Relaxed point defects in CuSiB6 (Cmce)

Each is one defect in a periodic cell, named by the atoms that it adds and removes. Nearby atoms may have rearranged, and its site needn't be the most stable one. Unless it was free, the lattice is the bulk crystal's, which may come from another functional.

One interstitial B atom (B73Cu12Si12, charge +2, atomic moments summing to 0.7 μB), loosely relaxed in r2SCAN:
97
Lattice="6.2311 0 -8.3185 -3.1156 -5.4996 -8.3185 -3.1156 5.4996 -8.3185" pbc="T T T"
B -1.684 -0.867 -20.524
Si 0.035 -1.782 -19.912
B -2.152 0.442 -19.388
Cu 0.176 2.194 -19.192
Cu 0.527 -3.271 -18.135
B -0.993 0.441 -18.043
B 0.951 0.444 -18.041
B -0.015 -1.105 -17.919
B -0.01 1.685 -17.058
B -1.436 -0.858 -16.873
B 1.419 -0.859 -16.905
B 1.669 -4.663 -16.379
B -4.801 0.831 -16.357
B 1.412 0.845 -16.387
B -1.445 0.852 -16.376
B -0.012 -1.688 -16.205
B 3.116 3.847 -16.169
Si -0.033 -3.741 -15.778
Si -3.139 1.753 -15.781
Si 3.048 1.768 -15.704
B 3.103 -4.388 -15.349
B -0.013 1.103 -15.348
B -5.291 -0.399 -15.185
B -0.984 -0.448 -15.217
B 0.967 -0.441 -15.231
B 2.162 5.054 -15.214
Cu 3.134 -2.195 -15.055
Cu -0.287 3.3 -15.075
Cu -3.278 -2.173 -15.004
Cu 0.198 -2.191 -14.079
Cu 2.461 3.253 -13.959
B -2.158 -0.456 -13.875
B -4.114 -0.441 -13.872
B 2.129 -0.444 -13.884
B 4.06 -0.449 -13.868
B 0.961 5.037 -13.872
B 0.003 -4.401 -13.765
B -3.135 1.087 -13.765
B 3.098 1.103 -13.731
Si 3.095 -3.725 -13.32
Si -0.061 1.762 -13.329
B -3.135 -1.683 -12.889
B 3.095 -1.682 -12.892
B -0.032 3.808 -12.91
B 1.426 -4.657 -12.742
B -1.713 0.846 -12.746
B -4.566 0.855 -12.735
B 1.658 0.859 -12.734
B 4.528 0.853 -12.736
B -4.546 -0.85 -12.204
B -1.699 -0.854 -12.205
B 1.668 -0.852 -12.215
B 4.524 -0.844 -12.201
B -1.441 4.651 -12.217
B -3.128 1.687 -12.065
B 0.006 -3.821 -12.047
B 3.118 1.686 -12.021
Si -3.124 3.742 -11.662
Si -0.017 -1.771 -11.626
B -3.123 -1.08 -11.18
B 3.092 -1.094 -11.177
B -0.014 4.401 -11.208
B -0.974 -5.053 -11.072
B -2.15 0.445 -11.079
B 4.063 0.445 -11.066
B -4.103 0.454 -11.072
B 2.124 0.452 -11.07
Cu 0.737 2.285 -11.04
Cu -2.596 -3.239 -10.928
Cu -2.892 2.198 -9.985
Cu 0.259 -3.275 -9.883
B -0.975 0.396 -9.755
B -2.167 -5.079 -9.733
B 0.921 0.459 -9.729
B 5.237 0.451 -9.726
B -0.01 -1.105 -9.602
B -3.153 4.414 -9.635
Si 0.04 3.716 -9.253
Si -3.128 -1.783 -9.19
Si 3.112 -1.76 -9.168
B -3.1 -3.838 -8.757
B -0.031 1.649 -8.764
B 4.799 -0.872 -8.594
B -1.465 -0.842 -8.585
B 1.416 -0.833 -8.575
B -1.721 4.626 -8.559
B -1.598 2.744 -8.362
B -1.421 0.867 -8.054
B 1.401 0.868 -8.023
B -0.039 -1.673 -7.894
B 0.011 1.081 -6.986
B 0.966 -0.464 -6.902
B -0.986 -0.428 -6.888
Cu -0.151 -2.203 -5.773
B 2.138 -0.444 -5.568
Si -0.036 1.771 -4.98
B 1.677 0.857 -4.42

Cu in place of one Si atom (B72Cu13Si11, charge -1), loosely relaxed in r2SCAN:
96
Lattice="6.2311 0 -8.3185 -3.1156 -5.4996 -8.3185 -3.1156 5.4996 -8.3185" pbc="T T T"
B -1.652 -0.86 -20.543
Si 0.063 -1.762 -19.943
B -2.137 0.44 -19.403
Cu 0.052 2.125 -19.387
B -0.958 0.463 -18.06
B 1.023 0.445 -18.05
Cu 2.316 2.426 -17.969
B 0.026 -1.09 -17.93
B 0.031 1.685 -17.098
B -1.396 -0.848 -16.923
B 1.464 -0.848 -16.906
B 1.692 -4.628 -16.423
B -4.761 0.892 -16.421
B -1.424 0.87 -16.388
B 1.464 0.868 -16.385
B 0.03 -1.65 -16.192
B 3.155 3.868 -16.158
Si 3.192 1.796 -15.774
Si 0.059 -3.66 -15.744
Si -3.101 1.84 -15.708
B 3.115 -4.316 -15.443
B 0.013 1.104 -15.375
B -0.938 -0.445 -15.251
B 2.177 5.103 -15.251
B 0.985 -0.437 -15.248
B -5.236 -0.339 -15.207
Cu -0.74 3.209 -15.177
Cu -3.704 -2.151 -15.111
Cu 3.134 -2.223 -15.054
Cu 2.487 3.254 -13.982
B -2.074 -0.453 -13.9
B 2.19 -0.453 -13.926
B 0.991 5.064 -13.886
B 0.011 -4.454 -13.794
B -4.047 -0.39 -13.847
B -3.028 1.079 -13.753
B 3.16 1.104 -13.795
Cu 1.111 -2.596 -13.657
Cu 3.158 -3.872 -13.385
Si 0.064 1.794 -13.379
B -3.074 -1.658 -12.938
B 3.224 -1.646 -12.931
B 0.034 3.816 -12.946
B 1.729 0.838 -12.793
B 1.426 -4.652 -12.737
B -1.602 0.836 -12.743
B -4.437 0.89 -12.679
B -1.636 -0.87 -12.226
B 1.715 -0.881 -12.242
B -4.484 -0.818 -12.179
B 4.623 -0.834 -12.24
B -1.394 4.644 -12.216
B 3.155 1.66 -12.069
B -0.003 -3.85 -12.048
B -2.999 1.673 -11.987
Si 0.005 -1.806 -11.625
Si -3.029 3.708 -11.567
B -3.05 -1.087 -11.187
B 3.159 -1.11 -11.233
B 0.023 4.4 -11.202
B -0.951 -5.06 -11.087
B -2.054 0.419 -11.064
B 2.179 0.436 -11.113
B 4.149 0.428 -11.096
B -3.964 0.465 -11.05
Cu -0.816 2.31 -11.04
Cu -3.512 -3.241 -10.943
Cu 0.191 -3.368 -9.878
Cu 2.786 2.199 -9.901
B -2.092 -5.069 -9.752
B 5.303 0.436 -9.751
B -0.884 0.44 -9.733
B 1.028 0.44 -9.738
B 0.07 -1.116 -9.601
B -3.067 4.421 -9.589
Si -3.067 -1.772 -9.179
Si 3.171 -1.784 -9.219
Si 0.053 3.698 -9.209
B -3.086 -3.834 -8.826
B 0.056 1.672 -8.798
B -1.371 -0.851 -8.596
B 1.49 -0.839 -8.585
B 4.835 -0.836 -8.611
B -1.63 4.661 -8.553
B -1.366 0.853 -8.063
B 1.493 0.885 -8.071
B 0.052 -1.657 -7.865
B 0.055 1.123 -7.062
B -0.878 -0.434 -6.935
B 1.01 -0.438 -6.921
B 2.163 -0.476 -5.567
B -2.075 -0.419 -5.608
Cu -1.105 -2.608 -5.216
Si 0.062 1.817 -5.064
B 1.705 0.851 -4.455
B -1.626 0.879 -4.446

Cu in place of one Si atom (B72Cu13Si11, charge -3), loosely relaxed in r2SCAN:
96
Lattice="6.2311 0 -8.3185 -3.1156 -5.4996 -8.3185 -3.1156 5.4996 -8.3185" pbc="T T T"
B -1.672 -0.872 -20.53
Si 0.048 -1.774 -19.938
B -2.138 0.454 -19.413
Cu 0.03 2.167 -19.332
B 0.997 0.443 -18.056
B -0.961 0.463 -18.068
Cu 2.321 2.367 -18.049
B 0.026 -1.094 -17.934
B 0.01 1.687 -17.099
B -1.404 -0.853 -16.935
B 1.447 -0.844 -16.906
B 1.691 -4.632 -16.411
B -4.778 0.832 -16.386
B -1.439 0.861 -16.401
B 1.448 0.866 -16.389
B 0.015 -1.651 -16.189
B 3.129 3.834 -16.217
Si 3.159 1.796 -15.784
Si 0.022 -3.664 -15.73
Si -3.128 1.818 -15.715
B 3.135 -4.399 -15.357
B -0.004 1.11 -15.38
B -0.953 -0.444 -15.257
B 2.167 5.069 -15.261
B -5.237 -0.438 -15.241
B 0.968 -0.426 -15.236
Cu -0.588 3.249 -15.154
Cu 3.287 -2.272 -15.12
Cu -3.544 -2.176 -15.096
Cu 2.566 3.299 -14.03
B -2.09 -0.478 -13.904
B -4.058 -0.441 -13.87
B 2.156 -0.392 -13.907
B 4.08 -0.401 -13.908
B 0.976 5.04 -13.883
B 0.006 -4.444 -13.791
B -3.062 1.045 -13.777
B 3.118 1.147 -13.778
Cu 1.127 -2.571 -13.691
Si 0.026 1.803 -13.367
Cu 3.124 -3.767 -13.342
B -3.085 -1.677 -12.919
B 3.114 -1.645 -12.948
B -0.006 3.822 -12.932
B 1.446 -4.655 -12.76
B -1.637 0.836 -12.762
B 1.702 0.9 -12.757
B 4.556 0.881 -12.766
B -4.526 0.853 -12.742
B -1.646 -0.867 -12.228
B -4.498 -0.849 -12.196
B 1.69 -0.81 -12.235
B 4.56 -0.827 -12.248
B -1.419 4.651 -12.206
B 0.006 -3.836 -12.056
B -3.05 1.657 -12.02
B 3.141 1.702 -12.04
Si 0.009 -1.775 -11.626
Si -3.073 3.717 -11.595
B -3.067 -1.087 -11.184
B 3.116 -1.062 -11.232
B 0.013 4.4 -11.196
B -0.964 -5.05 -11.09
B -2.082 0.423 -11.082
B 4.12 0.443 -11.097
B -4.005 0.458 -11.09
B 2.152 0.479 -11.078
Cu -0.886 2.337 -11.044
Cu -2.514 -3.246 -10.925
Cu 0.15 -3.326 -9.886
Cu 3.434 2.155 -9.876
B -2.132 -5.066 -9.732
B -0.911 0.441 -9.731
B 5.279 0.445 -9.749
B 1.012 0.453 -9.72
B 0.042 -1.104 -9.585
B -3.101 4.412 -9.624
Si -3.094 -1.779 -9.188
Si 3.145 -1.764 -9.224
Si 0.043 3.682 -9.227
B -3.08 -3.841 -8.775
B 0.038 1.665 -8.788
B -1.409 -0.846 -8.586
B 1.457 -0.839 -8.565
B 4.819 -0.845 -8.617
B -1.652 4.615 -8.591
B -1.395 0.858 -8.06
B 1.461 0.876 -8.042
B 0.01 -1.663 -7.855
B 0.022 1.113 -7.047
B -0.938 -0.431 -6.923
B 0.972 -0.446 -6.904
B 2.135 -0.474 -5.561
Cu -1.061 -2.604 -5.218
Si -0.006 1.8 -5.034
B 1.687 0.857 -4.449

Cu in place of one Si atom (B72Cu13Si11, charge -2, atomic moments summing to 0.7 μB), loosely relaxed in r2SCAN:
96
Lattice="6.2311 0 -8.3185 -3.1156 -5.4996 -8.3185 -3.1156 5.4996 -8.3185" pbc="T T T"
B -1.666 -0.858 -20.529
Si 0.059 -1.766 -19.946
B -2.147 0.45 -19.403
Cu -0.025 2.129 -19.322
B 1.005 0.438 -18.052
B -0.968 0.459 -18.06
Cu 2.289 2.397 -18.022
B 0.024 -1.101 -17.933
B 0.015 1.684 -17.097
B -1.406 -0.854 -16.929
B 1.448 -0.85 -16.905
B 1.68 -4.62 -16.427
B -4.775 0.853 -16.401
B -1.437 0.865 -16.394
B 1.448 0.864 -16.385
B 0.011 -1.651 -16.19
B 3.13 3.849 -16.191
Si 3.167 1.791 -15.784
Si 0.016 -3.658 -15.735
Si -3.119 1.825 -15.711
B 3.124 -4.351 -15.408
B -0.002 1.11 -15.377
B -0.95 -0.442 -15.255
B 2.159 5.095 -15.255
B -5.243 -0.393 -15.222
B 0.962 -0.436 -15.24
Cu -0.738 3.23 -15.181
Cu 3.206 -2.251 -15.071
Cu -3.537 -2.155 -15.086
Cu 2.57 3.293 -14.03
B -2.082 -0.472 -13.902
B -4.052 -0.419 -13.862
B 2.151 -0.419 -13.914
B 4.098 -0.423 -13.92
B 0.981 5.066 -13.877
B 0.003 -4.437 -13.783
B -3.045 1.053 -13.769
B 3.122 1.119 -13.792
Cu 1.134 -2.562 -13.683
Si 0.038 1.813 -13.376
Cu 3.146 -3.801 -13.345
B -3.084 -1.674 -12.922
B 3.132 -1.645 -12.939
B 0.011 3.83 -12.94
B -1.622 0.839 -12.758
B 1.702 0.878 -12.769
B 4.56 0.861 -12.777
B 1.428 -4.637 -12.737
B -4.486 0.866 -12.716
B -1.638 -0.867 -12.23
B -4.492 -0.837 -12.19
B 1.688 -0.834 -12.236
B 4.571 -0.846 -12.247
B -1.413 4.649 -12.21
B 3.142 1.68 -12.065
B -0.005 -3.838 -12.047
B -3.03 1.662 -12.01
Si 0.008 -1.787 -11.623
Si -3.063 3.71 -11.585
B -3.055 -1.087 -11.187
B 3.118 -1.089 -11.233
B 0.01 4.401 -11.196
B -0.966 -5.053 -11.086
B -2.07 0.421 -11.078
B 4.122 0.427 -11.102
B -3.988 0.456 -11.071
B 2.15 0.462 -11.09
Cu -2.547 -3.227 -10.96
Cu -0.881 2.341 -11.019
Cu 0.195 -3.351 -9.872
Cu 3.38 2.144 -9.912
B 5.278 0.441 -9.759
B -2.129 -5.071 -9.74
B -0.905 0.437 -9.73
B 1.013 0.449 -9.729
B 0.049 -1.108 -9.589
B -3.099 4.415 -9.609
Si -3.087 -1.779 -9.185
Si 3.146 -1.772 -9.22
Si 0.038 3.688 -9.213
B -3.086 -3.838 -8.805
B 0.04 1.665 -8.791
B -1.399 -0.85 -8.587
B 1.465 -0.837 -8.575
B 4.818 -0.839 -8.612
B -1.65 4.634 -8.574
B -1.387 0.852 -8.06
B 1.467 0.88 -8.055
B 0.023 -1.663 -7.859
B 0.03 1.114 -7.053
B -0.919 -0.438 -6.928
B 0.983 -0.44 -6.912
B 2.145 -0.469 -5.563
Cu -1.068 -2.611 -5.23
Si -0.002 1.795 -5.044
B 1.682 0.857 -4.447

Cu in place of one B atom (B71Cu13Si12, charge -2), loosely relaxed in r2SCAN:
96
Lattice="6.2311 0 -8.3185 -3.1156 -5.4996 -8.3185 -3.1156 5.4996 -8.3185" pbc="T T T"
B -1.664 -0.905 -20.569
Si 0.061 -1.786 -19.953
B -2.151 0.358 -19.408
Cu 0.163 2.477 -19.381
B -1.007 0.359 -18.08
B 1.088 0.367 -18.07
B 0.038 -1.104 -17.943
Cu 2.221 2.483 -17.864
Cu 0.013 1.869 -17.131
B -1.41 -0.904 -16.925
B 1.496 -0.911 -16.886
B 1.768 -4.607 -16.355
B -1.469 0.759 -16.355
B 1.528 0.763 -16.353
B -4.749 0.855 -16.363
B 0.034 -1.708 -16.208
B 3.158 3.827 -16.195
Si 0.067 -3.73 -15.78
Si -3.092 1.757 -15.774
Si 3.185 1.75 -15.755
B 3.179 -4.406 -15.338
B 0.022 0.998 -15.294
B 2.221 5.047 -15.256
B -0.955 -0.502 -15.237
B 1.032 -0.485 -15.212
B -5.204 -0.444 -15.223
Cu -0.089 3.194 -15.093
Cu 2.69 -2.246 -15.016
Cu -0.382 -2.22 -14.022
B -4.013 -0.455 -13.874
B -2.096 -0.476 -13.867
B 2.203 -0.468 -13.854
B 4.145 -0.464 -13.885
Cu 2.332 3.131 -13.927
B 0.99 5.026 -13.92
B 0.029 -4.428 -13.781
B 3.165 1.069 -13.788
B -3.048 1.095 -13.731
Si 3.153 -3.767 -13.314
Si 0.043 1.704 -13.323
B 0.012 3.773 -12.954
B -3.061 -1.693 -12.94
B 3.168 -1.663 -12.864
B 1.454 -4.701 -12.757
B 1.739 0.862 -12.765
B -4.491 0.829 -12.727
B -1.642 0.806 -12.699
B -4.483 -0.873 -12.21
B -1.625 -0.909 -12.199
B 1.739 -0.819 -12.183
B 4.6 -0.822 -12.208
B -1.431 4.616 -12.241
B 3.16 1.71 -12.076
B 0.048 -3.876 -12.032
B -3.08 1.629 -11.984
Si 0.095 -1.832 -11.593
Si -3.118 3.666 -11.56
B -3.058 -1.15 -11.193
B 3.176 -0.931 -11.155
B -0.007 4.354 -11.231
B -0.942 -5.078 -11.1
B -3.994 0.374 -11.064
B 2.185 0.534 -11.106
B 4.18 0.515 -11.098
Cu -3.745 -3.217 -10.981
B -2.116 0.4 -11.048
Cu -0.722 2.269 -11.011
Cu 0.904 -3.187 -9.776
Cu 2.497 2.309 -9.81
B -2.068 -5.05 -9.733
B -0.937 0.444 -9.72
B 0.979 0.499 -9.733
B 5.369 0.504 -9.716
B 0.06 -1.074 -9.626
B -3.053 4.445 -9.605
Si -3.034 -1.828 -9.18
Si 3.167 -1.496 -9.216
Si 0.032 3.684 -9.218
B -3.016 -3.819 -8.751
B -0.005 1.682 -8.768
B -1.371 -0.879 -8.605
B 1.457 -0.767 -8.602
B 4.865 -0.764 -8.604
B -1.63 4.646 -8.574
B 1.454 0.903 -8.067
B -1.391 0.829 -8.048
B 0.055 -1.676 -7.911
B 0.028 1.1 -7.045
B -0.921 -0.466 -6.925
B 1.004 -0.431 -6.943
Cu -0.689 3.241 -6.866
Cu 0.302 -2.179 -5.752
B 2.163 -0.478 -5.596
Si 0.065 1.796 -5.07
B 1.72 0.837 -4.451
B -1.623 0.886 -4.446

Cu in place of one B atom (B71Cu13Si12, charge -1, atomic moments summing to 0.8 μB), loosely relaxed in r2SCAN:
96
Lattice="6.2311 0 -8.3185 -3.1156 -5.4996 -8.3185 -3.1156 5.4996 -8.3185" pbc="T T T"
B -1.66 -0.905 -20.571
Si 0.064 -1.792 -19.937
B -2.151 0.36 -19.416
Cu 0.176 2.394 -19.356
B -1.011 0.389 -18.093
B 1.094 0.408 -18.078
B 0.041 -1.074 -17.951
Cu 2.236 2.464 -17.858
Cu 0.013 1.879 -17.103
B -1.407 -0.878 -16.933
B 1.502 -0.885 -16.896
B 1.762 -4.621 -16.355
B -4.757 0.858 -16.368
B -1.483 0.781 -16.349
B 1.542 0.789 -16.349
B 0.038 -1.672 -16.219
B 3.167 3.821 -16.188
Si 0.067 -3.719 -15.781
Si -3.108 1.762 -15.766
Si 3.203 1.757 -15.733
B 3.175 -4.408 -15.342
B 0.027 1.023 -15.281
B -0.944 -0.484 -15.241
B 1.041 -0.463 -15.216
B -5.204 -0.442 -15.222
B 2.222 5.042 -15.25
Cu -0.108 3.222 -15.067
Cu 2.741 -2.226 -15.044
Cu -0.49 -2.233 -14.026
B -4.018 -0.454 -13.875
B -2.098 -0.47 -13.87
B 2.204 -0.462 -13.861
Cu 2.362 3.145 -13.922
B 0.99 5.029 -13.918
B 0.027 -4.422 -13.782
B 3.17 1.074 -13.766
B -3.051 1.1 -13.734
Si 3.15 -3.761 -13.329
Si 0.05 1.703 -13.311
B -3.066 -1.693 -12.941
B 3.167 -1.674 -12.884
B 0.015 3.776 -12.947
B 1.453 -4.694 -12.761
B 1.743 0.851 -12.757
B -4.494 0.832 -12.731
B -1.641 0.809 -12.702
B -4.485 -0.873 -12.21
B -1.628 -0.909 -12.205
B 1.732 -0.835 -12.198
B 4.607 -0.841 -12.218
B -1.429 4.616 -12.24
B 0.045 -3.876 -12.033
B -3.075 1.631 -11.992
B 3.167 1.692 -12.042
Si 0.091 -1.834 -11.602
Si -3.109 3.66 -11.559
B -3.06 -1.15 -11.197
B 3.173 -0.987 -11.196
B -0.005 4.353 -11.231
B -0.944 -5.079 -11.1
B -3.99 0.383 -11.075
B -2.114 0.402 -11.051
B 2.186 0.502 -11.096
B 4.181 0.476 -11.086
Cu -3.727 -3.235 -10.977
Cu -0.719 2.265 -11.007
Cu 0.889 -3.203 -9.784
Cu 2.455 2.319 -9.792
B -2.069 -5.054 -9.734
B -0.937 0.442 -9.722
B 0.981 0.482 -9.736
B 5.362 0.48 -9.715
B 0.055 -1.084 -9.627
B -3.048 4.435 -9.603
Si -3.041 -1.822 -9.189
Si 3.158 -1.481 -9.243
Si 0.038 3.687 -9.219
B -3.031 -3.822 -8.758
B 0.004 1.681 -8.773
B -1.375 -0.878 -8.606
B 1.448 -0.776 -8.597
B 4.875 -0.786 -8.594
B -1.626 4.644 -8.571
B 1.457 0.898 -8.07
B -1.385 0.83 -8.049
B 0.047 -1.68 -7.91
B 0.032 1.101 -7.047
B -0.919 -0.464 -6.926
B 1.005 -0.434 -6.939
Cu -0.666 3.247 -6.857
Cu 0.286 -2.168 -5.75
B -2.08 -0.462 -5.568
B 2.165 -0.474 -5.593
Si 0.063 1.792 -5.066
B 1.718 0.839 -4.45
B -1.619 0.873 -4.435

Cu in place of one B atom (B71Cu13Si12, charge +1, atomic moments summing to 0.8 μB), loosely relaxed in r2SCAN:
96
Lattice="6.2311 0 -8.3185 -3.1156 -5.4996 -8.3185 -3.1156 5.4996 -8.3185" pbc="T T T"
B -1.639 -0.85 -20.561
Si 0.082 -1.769 -19.976
B -2.099 0.425 -19.392
Cu -0.331 2.197 -19.242
B -0.932 0.431 -18.053
B 0.998 0.442 -18.09
B 0.044 -1.103 -17.941
B 0.025 1.681 -17.09
B -1.385 -0.853 -16.918
B 1.477 -0.853 -16.921
B 1.636 -4.639 -16.436
B -1.394 0.834 -16.381
B 1.467 0.852 -16.429
B 0.038 -1.679 -16.229
B 3.037 3.799 -16.202
Si -0.007 -3.706 -15.776
Si -3.05 1.78 -15.758
Si 3.132 1.761 -15.774
B 3.012 -4.237 -15.457
B 0.05 1.1 -15.38
B 1.027 -0.426 -15.261
B 2.005 5.047 -15.31
B -0.87 -0.451 -15.247
Cu 2.414 -2.221 -15.072
Cu -0.05 3.301 -15.081
Cu -5.337 -0.383 -14.82
Cu -0.4 -2.221 -13.998
Cu 2.556 3.221 -14.013
B 2.204 -0.449 -13.88
B 0.934 5.079 -13.906
B 0.008 -4.379 -13.752
B -3.692 -0.561 -13.813
B -1.948 -0.472 -13.818
B -2.945 1.063 -13.78
B 3.159 1.068 -13.78
Si 3.166 -3.74 -13.413
Si 0.083 1.771 -13.345
B 3.188 -1.67 -12.938
B -4.444 0.773 -12.877
B 0.047 3.816 -12.907
B -2.922 -1.719 -12.83
B 1.731 0.833 -12.76
B 1.468 -4.646 -12.74
B -1.573 0.858 -12.685
B -4.419 -0.901 -12.227
B 1.738 -0.867 -12.212
B 4.595 -0.862 -12.222
B -1.399 4.63 -12.199
B -1.55 -0.854 -12.133
B -3.069 1.671 -12.083
B 3.146 1.671 -12.076
B 0.033 -3.832 -12.014
Si -3.095 3.714 -11.621
Si 0.098 -1.802 -11.542
B -3.023 -1.085 -11.152
B 3.147 -1.11 -11.213
B 0.043 4.375 -11.195
B -0.912 -5.071 -11.062
B -4.053 0.438 -11.13
B 4.133 0.432 -11.091
B 2.181 0.451 -11.081
Cu -3.687 -3.225 -10.963
B -2.092 0.475 -11.044
Cu -0.177 2.182 -10.887
Cu -3.376 2.192 -9.898
Cu 3.111 2.193 -9.924
Cu -0.496 -3.285 -9.775
B 5.297 0.441 -9.75
B -2.078 -5.058 -9.694
B -0.95 0.464 -9.682
B 1.002 0.456 -9.717
B 0.031 -1.083 -9.574
B -3.069 4.374 -9.561
Si -3.06 -1.764 -9.184
Si 3.115 -1.766 -9.213
Si 0.059 3.735 -9.164
B -3.113 -3.813 -8.84
B 0.027 1.695 -8.731
B -1.396 -0.853 -8.558
B 1.459 -0.832 -8.569
B 4.776 -0.839 -8.649
B -1.628 4.659 -8.511
B -1.683 -4.526 -8.088
B 1.443 0.877 -8.051
B -1.402 0.864 -8.024
B 0.04 -1.66 -7.855
B 0.015 1.102 -7.014
B -0.939 -0.45 -6.9
B 0.994 -0.414 -6.906
Cu -0.783 3.218 -6.949
Cu 0.535 -2.193 -5.7
B -2.076 -0.449 -5.569
B 2.161 -0.438 -5.546
Si 0.067 1.791 -5.033
B 1.714 0.845 -4.404
B -1.639 0.861 -4.428

Si in place of one Cu atom (B72Cu11Si13, charge +1), loosely relaxed in r2SCAN:
96
Lattice="6.2311 0 -8.3185 -3.1156 -5.4996 -8.3185 -3.1156 5.4996 -8.3185" pbc="T T T"
B -1.647 -0.845 -20.536
Si 0.031 -1.77 -19.927
B -2.106 0.461 -19.399
Cu -0.028 2.175 -19.202
B 0.988 0.484 -18.058
B -0.955 0.48 -18.048
B 0.016 -1.081 -17.925
B 0.018 1.714 -17.061
B -1.416 -0.814 -16.92
B 1.426 -0.792 -16.907
B 1.729 -4.655 -16.353
B -4.772 0.842 -16.356
B -1.422 0.882 -16.377
B 1.444 0.892 -16.372
B -0.005 -1.614 -16.2
B 3.13 3.799 -16.246
Si -3.106 1.784 -15.758
Si 3.143 1.768 -15.799
Si 0.03 -3.665 -15.703
B -0.007 1.145 -15.351
B 3.177 -4.49 -15.317
Si 2.087 -2.392 -15.298
B -5.215 -0.493 -15.238
B -0.939 -0.429 -15.237
B 0.944 -0.362 -15.229
B 2.166 5.021 -15.239
Cu -3.387 -2.22 -15.066
Cu -0.444 3.284 -15.073
Cu 3.036 3.296 -14.075
B -4.057 -0.456 -13.873
B -2.121 -0.437 -13.883
B 2.187 -0.446 -13.897
B 4.122 -0.439 -13.892
B 1.005 5.044 -13.884
B 0.026 -4.423 -13.764
Cu -0.918 -2.422 -13.785
B -3.094 1.094 -13.763
B 3.139 1.098 -13.782
Si 3.161 -3.706 -13.37
Si 0.025 1.791 -13.334
B 3.159 -1.671 -12.953
B -3.097 -1.687 -12.889
B 0.026 3.829 -12.904
B 1.469 -4.627 -12.753
B 1.709 0.86 -12.765
B -4.519 0.846 -12.739
B -1.656 0.858 -12.736
B 4.557 0.852 -12.745
B -4.52 -0.85 -12.197
B -1.64 -0.853 -12.212
B 1.729 -0.857 -12.233
B 4.587 -0.85 -12.223
B -1.393 4.658 -12.199
B 0.039 -3.805 -12.057
B -3.082 1.683 -12.055
B 3.137 1.687 -12.059
Si 0.069 -1.762 -11.63
Si -3.061 3.743 -11.634
B -3.088 -1.097 -11.191
B 3.154 -1.109 -11.214
B 0.035 4.419 -11.191
B -0.933 -5.024 -11.078
B -2.106 0.444 -11.063
B 2.172 0.442 -11.097
B -4.05 0.454 -11.07
B 4.114 0.452 -11.076
Cu -0.013 2.186 -10.881
Cu -3.055 -3.256 -10.838
Cu 0.06 -3.311 -9.899
Cu -3.091 2.197 -9.919
Cu 3.129 2.151 -9.889
B -2.114 -5.044 -9.723
B 1.002 0.445 -9.738
B -0.939 0.454 -9.725
B 5.28 0.463 -9.725
B 0.028 -1.1 -9.6
B -3.089 4.41 -9.622
Si 3.155 -1.75 -9.183
Si 0.043 3.746 -9.183
Si -3.059 -1.747 -9.097
B -3.076 -3.846 -8.711
B 0.038 1.698 -8.745
B 4.828 -0.852 -8.601
B -1.388 -0.827 -8.577
B 1.466 -0.846 -8.572
B -1.653 4.639 -8.591
B -1.396 0.868 -8.057
B 1.46 0.86 -8.076
B 0.02 -1.666 -7.877
B 0.039 1.106 -7.038
B -0.927 -0.425 -6.917
B 1.014 -0.428 -6.907
Cu -0.438 -2.21 -5.706
B 2.177 -0.442 -5.552
Si 0.003 1.757 -5.01
B 1.707 0.856 -4.429

Si in place of one Cu atom (B72Cu11Si13, charge -1), loosely relaxed in r2SCAN:
96
Lattice="6.2311 0 -8.3185 -3.1156 -5.4996 -8.3185 -3.1156 5.4996 -8.3185" pbc="T T T"
B -1.692 -0.871 -20.514
Si -0.02 -1.788 -19.92
B -2.168 0.434 -19.37
B -0.995 0.463 -18.031
B 0.962 0.466 -18.046
B -0.01 -1.075 -17.915
B -0.023 1.698 -17.091
B -1.446 -0.832 -16.9
B 1.414 -0.808 -16.906
B 1.706 -4.675 -16.368
B -4.78 0.842 -16.396
B -1.448 0.882 -16.364
B 1.423 0.899 -16.37
B 0.008 -1.635 -16.189
B 3.139 3.817 -16.192
Si 0.068 -3.695 -15.765
Si -3.114 1.81 -15.76
Si 3.139 1.799 -15.766
B -0.035 1.141 -15.361
B 3.136 -4.491 -15.349
Cu -2.227 -2.315 -15.187
B -5.232 -0.455 -15.244
B -0.969 -0.413 -15.234
B 0.931 -0.371 -15.23
B 2.146 5.028 -15.224
Cu -0.647 3.284 -15.092
Si 3.041 -2.356 -15.002
Cu 0.842 -2.318 -14.067
Cu 3.879 3.23 -13.999
B -4.066 -0.439 -13.88
B -2.157 -0.43 -13.877
B 2.133 -0.416 -13.902
B 4.144 -0.429 -13.881
B 1.005 5.047 -13.872
B 0.04 -4.413 -13.767
B -3.126 1.098 -13.769
B 3.159 1.116 -13.768
Si 0.019 1.808 -13.353
Si 3.145 -3.797 -13.236
B -3.084 -1.667 -12.936
B 3.15 -1.649 -12.891
B 0.013 3.832 -12.918
B 1.714 0.889 -12.775
B 1.432 -4.664 -12.691
B -4.52 0.824 -12.723
B -1.679 0.866 -12.733
B 4.577 0.892 -12.726
B -4.541 -0.872 -12.214
B -1.687 -0.845 -12.211
B 1.681 -0.827 -12.219
B 4.573 -0.839 -12.191
B -1.425 4.66 -12.222
B -0.016 -3.817 -12.038
B -3.12 1.677 -12.04
B 3.122 1.68 -12.012
Si -0.015 -1.778 -11.646
Si -3.088 3.714 -11.644
B -3.117 -1.121 -11.196
B 3.111 -1.117 -11.202
B -0.013 4.4 -11.19
B -0.971 -5.051 -11.09
B -4.072 0.435 -11.062
B -2.152 0.428 -11.061
B 2.147 0.468 -11.097
B 4.123 0.464 -11.068
Cu 2.554 -3.254 -10.898
Cu -3.558 -3.243 -10.886
Cu -0.278 2.192 -10.915
Cu -0.458 -3.262 -9.859
Cu -3.262 2.18 -9.897
B 0.986 0.469 -9.751
Cu 2.602 2.233 -9.844
B -2.153 -5.068 -9.736
B -0.953 0.446 -9.729
B 5.282 0.427 -9.719
B 0.013 -1.094 -9.612
B -3.102 4.378 -9.605
Si 3.143 -1.768 -9.181
Si -0.026 3.732 -9.174
Si -3.12 -1.776 -9.092
B -3.115 -3.854 -8.762
B 0.004 1.694 -8.765
B 4.82 -0.875 -8.583
B -1.404 -0.826 -8.598
B 1.455 -0.844 -8.599
B -1.68 4.642 -8.593
B 1.477 0.881 -8.095
B -1.411 0.869 -8.044
B 0.026 -1.645 -7.885
B 0.058 1.128 -7.049
B -0.884 -0.395 -6.919
B 1.009 -0.415 -6.933
Cu -0.9 -2.306 -5.795
B 2.177 -0.423 -5.566
Si 0.053 1.816 -5.043
B 1.704 0.866 -4.449
